Relaxed crystal structures

PdPtTe3 (R-3m), relaxed in vdW-DF-cx:
{"group": "R-3m", "cell": {"a": 4.035, "c": 49.925}, "sites": [["Pd", "6c", 0, 0, 0.1531], ["Pt", "6c", 0, 0, 0.0517], ["Te", "6c", 0, 0, 0.2538], ["Te", "6c", 0, 0, 0.3581], ["Te", "6c", 0, 0, 0.4624]]}

PdTe (R-3m), relaxed in vdW-DF-cx:
{"group": "R-3m", "cell": {"a": 4.013, "c": 19.174}, "sites": [["Pd", "6c", 0, 0, 0.1316], ["Te", "6c", 0, 0, 0.4017]]}

Pd2PtTe4 (R-3m), relaxed in vdW-DF-cx:
{"group": "R-3m", "cell": {"a": 4.022, "c": 34.575}, "sites": [["Pt", "3a", 0, 0, 0], ["Pd", "6c", 0, 0, 0.1471], ["Te", "6c", 0, 0, 0.2935], ["Te", "6c", 0, 0, 0.4454]]}

Pd2Te (Cmcm), relaxed in vdW-DF-cx:
{"group": "Cmcm", "cell": {"a": 3.916, "b": 15.162, "c": 4.024}, "sites": [["Pd", "4c", 0, 0.5652, 0.25], ["Pd", "4c", 0, 0.9353, 0.25], ["Te", "4c", 0, 0.1786, 0.25]]}

PtTe (R-3m), relaxed in vdW-DF-cx:
{"group": "R-3m", "cell": {"a": 3.927, "c": 21.445}, "sites": [["Pt", "6c", 0, 0, 0.2009], ["Te", "6c", 0, 0, 0.4056]]}

PdPtTe2 (R3m), relaxed in vdW-DF-cx:
{"group": "R3m", "cell": {"a": 3.987, "c": 19.612}, "sites": [["Pt", "3a", 0, 0, 0.131], ["Pd", "3a", 0, 0, 0.8693], ["Te", "3a", 0, 0, 0.4017], ["Te", "3a", 0, 0, 0.5988]]}

Pt3Te2 (R-3m), relaxed in vdW-DF-cx:
{"group": "R-3m", "cell": {"a": 4.033, "c": 22.882}, "sites": [["Pt", "3a", 0, 0, 0], ["Pt", "6c", 0, 0, 0.3904], ["Te", "6c", 0, 0, 0.2254]]}
